Relaxed structures from a DFT study of As on N's site at the threading edge (a-type) dislocation in GaN (P63mc)

They can include metastable forms and reference structures, such as a clean host or a free molecule. Learned potentials proposed many of the starting structures, and made any amorphous part.

The defect in the dipole's cell (AsGa340N339, charge -2), relaxed in r2SCAN:
680
Lattice="27.1054 0 -0.0001 1.511 27.6512 -0.0001 0 0 10.3674" pbc="T T T"
Ga 17.973 9.806 0.004
Ga 21.073 9.773 0.004
Ga 14.909 9.941 0.003
Ga 24.164 9.851 0.005
Ga 27.193 10.043 0.004
Ga 11.893 10.127 0.003
Ga 3.012 10.369 0
Ga 8.967 10.41 -0.001
Ga 19.518 12.545 0.007
Ga 22.578 12.567 0.007
Ga 16.495 12.691 0.005
Ga 25.587 12.763 0.005
Ga 13.499 12.89 0.004
Ga 1.445 13.049 0.004
Ga 10.525 13.117 0.004
Ga 4.452 13.257 0.004
Ga 7.513 13.278 0.004
Ga 21.037 15.261 0.005
Ga 18.051 15.422 0.005
Ga 24.018 15.466 0.005
Ga 15.073 15.655 0.004
Ga 26.984 15.757 0.005
Ga 12.076 15.855 0.006
Ga 2.897 15.964 0.007
Ga 5.969 16.047 0.006
Ga 9.045 16.007 0.007
Ga 19.644 18.097 0.004
Ga 22.416 18.114 0.006
Ga 16.721 18.404 0.004
Ga 25.337 18.466 0.005
Ga 13.691 18.595 0.006
Ga 1.278 18.673 0.007
Ga 10.618 18.739 0.006
Ga 4.381 18.788 0.006
Ga 7.505 18.809 0.005
Ga 15.551 21.277 0.001
Ga 26.52 21.323 0.001
Ga 12.324 21.441 0
Ga 2.666 21.482 0
Ga 9.112 21.538 0.001
Ga 5.895 21.553 0.001
Ga 15.926 26.665 -0.001
Ga 26.152 26.67 -0.001
N 17.976 9.817 1.949
N 21.076 9.782 1.948
N 24.169 9.861 1.948
N 11.875 10.143 1.948
N 27.21 10.054 1.946
N 3.036 10.371 1.928
N 8.941 10.415 1.928
N 5.987 10.645 1.905
N 19.525 12.56 1.942
N 22.572 12.582 1.941
N 16.501 12.701 1.946
N 25.582 12.771 1.944
N 13.504 12.906 1.948
N 1.439 13.057 1.942
N 10.53 13.129 1.943
N 4.439 13.285 1.935
N 7.525 13.307 1.935
N 21.035 15.292 1.926
N 18.043 15.422 1.937
N 24.023 15.465 1.937
N 15.073 15.664 1.947
N 26.982 15.761 1.944
N 12.081 15.868 1.947
N 2.89 15.978 1.945
N 9.054 16.022 1.945
N 5.97 16.059 1.945
N 19.568 18.102 1.917
N 22.489 18.119 1.917
N 16.666 18.397 1.939
N 25.389 18.453 1.939
N 13.669 18.604 1.948
N 1.298 18.678 1.947
N 10.614 18.747 1.949
N 4.389 18.791 1.949
N 7.508 18.812 1.949
N 18.498 21.07 1.926
N 23.553 21.092 1.926
N 19.52 1.543 1.96
N 16.171 1.611 1.958
N 22.877 1.598 1.958
N 26.259 1.735 1.96
N 12.807 1.754 1.96
N 2.562 1.915 1.962
N 9.417 1.929 1.963
N 5.993 2.091 1.969
N 17.878 4.286 1.957
N 21.166 4.272 1.957
N 24.478 4.348 1.957
N 14.579 4.383 1.958
N 0.731 4.502 1.96
N 11.24 4.541 1.961
N 4.165 4.711 1.969
N 7.819 4.73 1.97
N 19.523 7.014 1.954
N 22.733 7.036 1.954
N 16.321 7.079 1.955
N 13.117 7.218 1.956
N 25.956 7.151 1.955
N 2.091 7.364 1.953
N 9.891 7.416 1.954
N 5.211 7.795 1.954
N 6.778 7.806 1.954
N 14.904 9.954 1.95
N 15.449 21.281 1.951
N 26.619 21.323 1.951
N 12.292 21.44 1.952
N 2.698 21.475 1.952
N 5.903 21.545 1.954
N 9.105 21.531 1.954
As 21.028 23.434 1.995
N 17.389 23.885 1.956
N 24.678 23.901 1.956
N 14.083 24.066 1.955
N 28.004 24.085 1.955
N 4.214 24.223 1.957
N 10.788 24.211 1.957
N 7.505 24.268 1.958
N 19.315 26.512 1.962
N 22.747 26.512 1.962
N 15.918 26.645 1.962
N 26.161 26.646 1.962
N 2.454 26.819 1.96
N 12.54 26.819 1.96
N 5.833 26.97 1.962
N 9.174 26.97 1.962
Ga 19.908 19.94 2.489
Ga 22.147 19.956 2.489
Ga 17.826 0.711 2.583
Ga 21.215 0.71 2.583
Ga 14.457 0.835 2.588
Ga 24.597 0.833 2.588
Ga 0.895 1.005 2.59
Ga 11.075 1.008 2.589
Ga 4.309 1.175 2.587
Ga 7.676 1.176 2.587
Ga 19.519 3.388 2.588
Ga 22.839 3.437 2.589
Ga 16.207 3.451 2.588
Ga 12.875 3.592 2.589
Ga 26.189 3.57 2.589
Ga 2.483 3.753 2.593
Ga 9.495 3.77 2.593
Ga 5.994 3.968 2.594
Ga 17.906 6.124 2.592
Ga 21.134 6.109 2.592
Ga 14.681 6.22 2.591
Ga 24.376 6.181 2.592
Ga 0.529 6.332 2.591
Ga 11.447 6.377 2.59
Ga 3.816 6.527 2.592
Ga 8.175 6.548 2.593
Ga 19.518 8.848 2.597
Ga 16.4 8.915 2.597
Ga 22.649 8.869 2.597
Ga 25.756 8.981 2.598
Ga 13.321 9.055 2.598
Ga 1.699 9.182 2.599
Ga 10.29 9.241 2.599
Ga 4.61 9.546 2.594
Ga 7.377 9.563 2.593
Ga 17.978 11.646 2.598
Ga 21.056 11.607 2.598
Ga 24.13 11.689 2.598
Ga 14.943 11.794 2.598
Ga 27.151 11.891 2.597
Ga 11.942 11.989 2.596
Ga 3.009 12.188 2.597
Ga 8.971 12.232 2.597
Ga 5.988 12.398 2.597
Ga 19.511 14.376 2.596
Ga 22.573 14.397 2.596
Ga 16.496 14.532 2.596
Ga 25.583 14.6 2.596
Ga 13.516 14.751 2.596
Ga 1.445 14.883 2.597
Ga 10.524 14.959 2.597
Ga 4.449 15.088 2.6
Ga 7.506 15.11 2.599
Ga 21.035 17.091 2.581
Ga 18.053 17.24 2.592
Ga 24.016 17.282 2.593
Ga 15.108 17.506 2.596
Ga 26.957 17.592 2.597
Ga 12.102 17.706 2.596
Ga 2.872 17.8 2.598
Ga 9.047 17.847 2.597
Ga 5.955 17.881 2.597
Ga 16.917 20.207 2.59
Ga 25.145 20.257 2.59
Ga 13.825 20.438 2.59
Ga 1.147 20.504 2.591
Ga 4.319 20.62 2.592
Ga 7.502 20.644 2.592
Ga 10.676 20.58 2.591
Ga 15.673 23.112 2.583
Ga 26.401 23.15 2.584
Ga 2.591 23.309 2.588
Ga 12.399 23.276 2.587
Ga 5.871 23.383 2.589
Ga 9.134 23.37 2.589
Ga 17.574 25.725 2.584
Ga 21.031 25.712 2.631
Ga 24.495 25.738 2.584
Ga 14.185 25.901 2.588
Ga 27.903 25.918 2.588
Ga 4.175 26.066 2.587
Ga 7.504 26.114 2.587
Ga 10.826 26.055 2.587
Ga 18.841 22.811 2.689
Ga 23.219 22.833 2.687
N 19.518 3.402 4.55
N 16.212 3.464 4.549
N 22.832 3.453 4.549
N 12.886 3.608 4.55
N 26.178 3.591 4.55
N 17.911 6.131 4.545
N 21.127 6.118 4.545
N 14.708 6.222 4.544
N 24.349 6.189 4.544
N 0.446 6.328 4.541
N 11.533 6.367 4.541
N 3.559 6.493 4.522
N 8.437 6.512 4.522
N 19.515 8.845 4.541
N 16.403 8.908 4.541
N 22.642 8.866 4.54
N 13.34 9.043 4.539
N 25.74 8.972 4.538
N 1.66 9.168 4.534
N 10.332 9.222 4.535
N 4.538 9.536 4.505
N 7.452 9.552 4.505
N 17.968 11.631 4.537
N 21.055 11.596 4.537
N 24.138 11.674 4.536
N 14.937 11.78 4.539
N 27.156 11.879 4.537
N 11.94 11.973 4.54
N 3.005 12.186 4.528
N 8.977 12.228 4.529
N 5.989 12.364 4.517
N 19.499 14.348 4.528
N 22.587 14.37 4.527
N 16.491 14.522 4.535
N 25.59 14.592 4.535
N 13.51 14.735 4.541
N 1.449 14.877 4.536
N 10.518 14.948 4.538
N 4.455 15.071 4.533
N 7.499 15.093 4.534
N 21.037 17.013 4.499
N 18.079 17.24 4.522
N 23.992 17.284 4.522
N 15.133 17.499 4.541
N 26.934 17.592 4.539
N 12.108 17.694 4.542
N 2.865 17.791 4.54
N 9.044 17.835 4.541
N 5.951 17.872 4.541
N 20.239 19.859 4.539
N 21.818 19.87 4.539
N 17.092 20.224 4.546
N 24.973 20.278 4.545
N 13.879 20.433 4.549
N 28.2 20.503 4.548
N 4.303 20.62 4.547
N 7.5 20.642 4.547
N 10.69 20.576 4.547
N 5.867 23.391 4.55
N 9.136 23.377 4.55
N 17.835 0.713 4.551
N 21.206 0.714 4.551
N 14.461 0.857 4.552
N 24.593 0.859 4.551
N 0.89 1.032 4.553
N 11.079 1.03 4.553
N 4.312 1.206 4.558
N 7.673 1.205 4.558
N 2.467 3.769 4.557
N 9.512 3.782 4.557
N 5.994 4.031 4.57
N 19.087 22.914 4.629
N 22.976 22.936 4.628
N 15.73 23.116 4.552
N 26.347 23.158 4.552
N 2.576 23.319 4.551
N 12.414 23.282 4.551
N 21.031 25.626 4.606
N 17.58 25.74 4.551
N 24.49 25.757 4.55
N 14.191 25.916 4.553
N 27.897 25.937 4.552
N 4.175 26.087 4.553
N 7.503 26.13 4.552
N 10.825 26.073 4.553
Ga 4.884 7.709 5.089
Ga 7.109 7.724 5.09
Ga 16.178 1.621 5.18
Ga 19.519 1.554 5.176
Ga 22.869 1.612 5.18
Ga 12.81 1.772 5.179
Ga 26.254 1.758 5.18
Ga 2.558 1.937 5.18
Ga 9.421 1.947 5.179
Ga 5.994 2.124 5.177
Ga 17.879 4.293 5.179
Ga 21.162 4.281 5.179
Ga 14.587 4.388 5.178
Ga 24.468 4.357 5.179
Ga 0.711 4.509 5.176
Ga 11.259 4.544 5.175
Ga 4.121 4.731 5.181
Ga 7.864 4.748 5.182
Ga 19.521 7.013 5.183
Ga 22.719 7.036 5.182
Ga 16.332 7.074 5.182
Ga 25.911 7.147 5.181
Ga 13.164 7.209 5.18
Ga 1.945 7.35 5.181
Ga 10.04 7.398 5.181
Ga 17.973 9.806 5.188
Ga 21.073 9.773 5.188
Ga 14.909 9.941 5.187
Ga 24.164 9.851 5.189
Ga 27.194 10.043 5.188
Ga 11.893 10.127 5.187
Ga 3.012 10.369 5.184
Ga 8.967 10.41 5.183
Ga 5.989 10.567 5.172
Ga 19.518 12.544 5.191
Ga 22.578 12.566 5.191
Ga 16.495 12.691 5.189
Ga 25.587 12.763 5.189
Ga 13.498 12.889 5.188
Ga 1.445 13.049 5.188
Ga 10.525 13.117 5.188
Ga 4.452 13.257 5.188
Ga 7.513 13.278 5.188
Ga 21.037 15.259 5.189
Ga 18.05 15.421 5.189
Ga 24.018 15.465 5.189
Ga 15.072 15.653 5.189
Ga 26.985 15.756 5.19
Ga 12.076 15.854 5.19
Ga 2.898 15.964 5.191
Ga 5.969 16.047 5.19
Ga 9.044 16.007 5.191
Ga 19.645 18.097 5.183
Ga 22.415 18.115 5.184
Ga 16.717 18.4 5.194
Ga 25.341 18.461 5.195
Ga 13.689 18.594 5.19
Ga 1.28 18.672 5.191
Ga 10.617 18.739 5.19
Ga 4.382 18.787 5.19
Ga 7.505 18.809 5.19
Ga 18.807 21.08 5.199
Ga 23.249 21.104 5.199
Ga 15.546 21.277 5.183
Ga 26.525 21.323 5.184
Ga 12.322 21.441 5.185
Ga 2.668 21.482 5.185
Ga 9.111 21.538 5.185
Ga 5.895 21.553 5.185
Ga 21.031 23.711 5.165
Ga 17.454 23.905 5.205
Ga 24.614 23.924 5.205
Ga 14.11 24.076 5.184
Ga 27.978 24.101 5.184
Ga 4.208 24.243 5.182
Ga 10.794 24.227 5.182
Ga 7.504 24.285 5.182
Ga 19.316 26.509 5.182
Ga 22.747 26.512 5.182
Ga 15.922 26.668 5.18
Ga 26.156 26.673 5.18
Ga 2.451 26.846 5.181
Ga 12.542 26.841 5.181
Ga 5.836 26.996 5.18
Ga 9.171 26.994 5.18
N 19.52 1.531 7.142
N 16.182 1.596 7.145
N 22.866 1.583 7.144
N 26.256 1.733 7.144
N 12.809 1.752 7.144
N 2.561 1.914 7.146
N 9.418 1.928 7.147
N 17.88 4.282 7.141
N 21.164 4.268 7.141
N 24.474 4.343 7.142
N 14.582 4.378 7.142
N 0.729 4.501 7.144
N 11.241 4.54 7.145
N 19.523 7.013 7.138
N 22.732 7.035 7.138
N 16.322 7.077 7.139
N 25.954 7.15 7.139
N 13.119 7.216 7.14
N 2.091 7.364 7.137
N 9.891 7.416 7.138
N 5.21 7.795 7.137
N 6.778 7.806 7.138
N 17.976 9.817 7.133
N 21.076 9.782 7.132
N 24.168 9.861 7.132
N 14.905 9.955 7.134
N 11.876 10.144 7.132
N 27.21 10.055 7.13
N 3.035 10.373 7.112
N 8.941 10.415 7.112
N 5.987 10.646 7.089
N 19.525 12.561 7.126
N 22.572 12.583 7.125
N 16.501 12.703 7.13
N 25.581 12.773 7.128
N 13.506 12.909 7.132
N 1.437 13.06 7.126
N 10.53 13.13 7.127
N 4.438 13.286 7.119
N 7.525 13.308 7.119
N 21.035 15.293 7.11
N 18.044 15.426 7.121
N 24.022 15.469 7.121
N 15.077 15.673 7.132
N 26.978 15.77 7.129
N 12.083 15.87 7.131
N 2.888 15.98 7.128
N 9.055 16.023 7.129
N 5.97 16.06 7.129
N 19.57 18.108 7.098
N 22.487 18.125 7.098
N 16.68 18.422 7.129
N 25.375 18.479 7.129
N 13.674 18.609 7.132
N 1.292 18.683 7.131
N 10.616 18.748 7.133
N 4.386 18.792 7.133
N 7.508 18.812 7.133
N 18.559 21.115 7.115
N 23.49 21.136 7.115
N 15.469 21.288 7.134
N 26.599 21.33 7.133
N 12.301 21.44 7.137
N 2.69 21.475 7.137
N 5.901 21.545 7.138
N 9.108 21.531 7.138
N 21.031 23.639 7.148
N 14.107 24.061 7.143
N 27.981 24.081 7.143
N 4.208 24.221 7.142
N 10.794 24.209 7.142
N 7.505 24.267 7.142
N 19.32 26.471 7.142
N 22.742 26.472 7.142
N 15.922 26.643 7.145
N 26.157 26.643 7.145
N 2.451 26.817 7.144
N 12.543 26.817 7.144
N 5.832 26.969 7.146
N 9.175 26.969 7.146
N 5.993 2.09 7.153
N 4.164 4.71 7.152
N 7.819 4.729 7.153
N 17.45 23.894 7.152
N 24.617 23.91 7.151
Ga 19.913 19.936 7.691
Ga 22.142 19.952 7.691
Ga 19.085 22.902 7.714
Ga 22.975 22.921 7.714
Ga 21.03 25.577 7.704
Ga 17.84 0.68 7.771
Ga 21.2 0.679 7.771
Ga 14.461 0.832 7.772
Ga 24.594 0.829 7.772
Ga 0.893 1.004 7.773
Ga 11.077 1.006 7.773
Ga 4.309 1.174 7.771
Ga 7.676 1.175 7.771
Ga 16.212 3.442 7.772
Ga 19.519 3.379 7.771
Ga 22.834 3.427 7.772
Ga 12.876 3.59 7.773
Ga 26.188 3.568 7.773
Ga 2.483 3.752 7.777
Ga 9.496 3.769 7.777
Ga 5.994 3.968 7.778
Ga 17.907 6.121 7.775
Ga 21.134 6.106 7.775
Ga 14.683 6.217 7.775
Ga 24.374 6.178 7.775
Ga 0.528 6.332 7.775
Ga 11.447 6.376 7.774
Ga 3.816 6.527 7.776
Ga 8.175 6.548 7.777
Ga 19.518 8.847 7.78
Ga 16.401 8.914 7.781
Ga 22.648 8.868 7.781
Ga 25.756 8.98 7.782
Ga 13.322 9.055 7.781
Ga 1.698 9.183 7.783
Ga 10.29 9.241 7.782
Ga 4.61 9.547 7.777
Ga 7.377 9.563 7.776
Ga 17.978 11.647 7.782
Ga 21.056 11.608 7.782
Ga 24.129 11.689 7.782
Ga 14.944 11.795 7.782
Ga 27.151 11.892 7.781
Ga 11.943 11.991 7.78
Ga 3.008 12.19 7.781
Ga 8.971 12.233 7.78
Ga 5.987 12.399 7.781
Ga 19.51 14.377 7.78
Ga 22.573 14.398 7.78
Ga 16.497 14.534 7.78
Ga 25.581 14.603 7.78
Ga 13.519 14.756 7.78
Ga 1.441 14.888 7.781
Ga 10.526 14.96 7.781
Ga 4.448 15.089 7.783
Ga 7.506 15.111 7.783
Ga 21.035 17.092 7.764
Ga 18.055 17.246 7.775
Ga 24.013 17.288 7.776
Ga 15.119 17.519 7.779
Ga 26.946 17.606 7.781
Ga 12.107 17.709 7.78
Ga 2.867 17.803 7.782
Ga 9.048 17.848 7.781
Ga 5.953 17.882 7.781
Ga 16.955 20.246 7.777
Ga 25.106 20.297 7.777
Ga 13.84 20.444 7.772
Ga 1.132 20.509 7.774
Ga 4.314 20.622 7.775
Ga 7.502 20.644 7.776
Ga 10.681 20.581 7.775
Ga 15.72 23.113 7.772
Ga 26.355 23.151 7.772
Ga 2.579 23.309 7.771
Ga 12.412 23.276 7.771
Ga 5.868 23.382 7.773
Ga 9.136 23.37 7.772
Ga 17.576 25.725 7.777
Ga 24.493 25.738 7.777
Ga 14.19 25.899 7.772
Ga 27.898 25.915 7.772
Ga 4.173 26.064 7.771
Ga 7.504 26.113 7.771
Ga 10.828 26.054 7.771
N 17.839 0.705 9.736
N 21.201 0.706 9.736
N 14.463 0.854 9.735
N 24.591 0.856 9.735
N 0.889 1.031 9.737
N 11.08 1.029 9.737
N 4.312 1.205 9.741
N 7.673 1.204 9.741
N 19.518 3.401 9.732
N 22.831 3.45 9.732
N 16.214 3.461 9.732
N 12.886 3.606 9.734
N 26.177 3.59 9.733
N 2.467 3.769 9.74
N 9.513 3.782 9.741
N 17.911 6.13 9.729
N 21.127 6.118 9.728
N 14.708 6.221 9.727
N 24.348 6.188 9.727
N 0.446 6.328 9.724
N 11.533 6.367 9.724
N 3.559 6.492 9.705
N 8.438 6.512 9.706
N 19.515 8.845 9.725
N 16.403 8.908 9.724
N 22.642 8.866 9.724
N 13.34 9.043 9.723
N 25.739 8.972 9.722
N 1.66 9.168 9.718
N 10.332 9.222 9.719
N 4.538 9.536 9.689
N 7.452 9.552 9.689
N 17.968 11.632 9.721
N 21.055 11.596 9.721
N 24.138 11.675 9.72
N 14.938 11.78 9.723
N 27.156 11.88 9.721
N 11.94 11.973 9.723
N 3.004 12.186 9.712
N 8.977 12.228 9.712
N 5.989 12.364 9.701
N 19.499 14.349 9.711
N 22.586 14.371 9.711
N 16.492 14.522 9.719
N 25.589 14.593 9.718
N 13.511 14.736 9.724
N 1.448 14.878 9.719
N 10.519 14.948 9.721
N 4.455 15.072 9.717
N 7.499 15.093 9.717
N 21.037 17.016 9.682
N 18.081 17.241 9.704
N 23.99 17.285 9.704
N 15.135 17.502 9.723
N 26.931 17.595 9.722
N 12.11 17.695 9.726
N 2.863 17.792 9.724
N 9.044 17.835 9.725
N 5.95 17.872 9.724
N 20.242 19.862 9.742
N 21.817 19.873 9.742
N 17.104 20.234 9.729
N 24.961 20.287 9.729
N 13.883 20.435 9.732
N 28.196 20.504 9.731
N 4.302 20.62 9.73
N 7.5 20.643 9.73
N 10.691 20.576 9.731
N 19.131 22.92 9.658
N 22.933 22.941 9.659
N 15.743 23.116 9.737
N 26.333 23.157 9.736
N 2.573 23.319 9.733
N 12.418 23.282 9.734
N 5.866 23.391 9.733
N 9.137 23.377 9.733
N 21.031 25.615 9.667
N 17.589 25.739 9.745
N 24.481 25.756 9.744
N 14.194 25.916 9.736
N 27.893 25.937 9.736
N 4.174 26.087 9.736
N 7.504 26.13 9.736
N 10.826 26.073 9.737
N 5.994 4.03 9.753
Ga 21.03 23.686 10.053
Ga 4.884 7.709 10.272
Ga 7.109 7.724 10.273
Ga 17.49 23.889 10.348
Ga 24.578 23.909 10.347
Ga 16.18 1.616 10.36
Ga 19.519 1.554 10.361
Ga 22.866 1.607 10.36
Ga 12.812 1.771 10.363
Ga 26.253 1.757 10.363
Ga 2.557 1.936 10.363
Ga 9.422 1.947 10.363
Ga 5.993 2.123 10.361
Ga 17.88 4.292 10.362
Ga 21.162 4.28 10.362
Ga 14.588 4.387 10.361
Ga 24.467 4.356 10.361
Ga 0.711 4.509 10.36
Ga 11.259 4.544 10.359
Ga 4.12 4.731 10.365
Ga 7.864 4.748 10.365
Ga 19.521 7.013 10.366
Ga 22.719 7.036 10.366
Ga 16.332 7.074 10.365
Ga 25.91 7.146 10.364
Ga 13.164 7.209 10.363
Ga 1.945 7.35 10.365
Ga 10.041 7.398 10.364
Ga 5.989 10.568 10.356
Ga 18.821 21.117 10.361
Ga 23.235 21.141 10.361
Ga 14.116 24.076 10.362
Ga 27.972 24.1 10.362
Ga 4.206 24.243 10.364
Ga 10.795 24.227 10.364
Ga 7.504 24.284 10.365
Ga 19.341 26.493 10.353
Ga 22.721 26.496 10.353
Ga 2.45 26.845 10.364
Ga 12.543 26.84 10.364
Ga 5.835 26.996 10.363
Ga 9.171 26.994 10.363
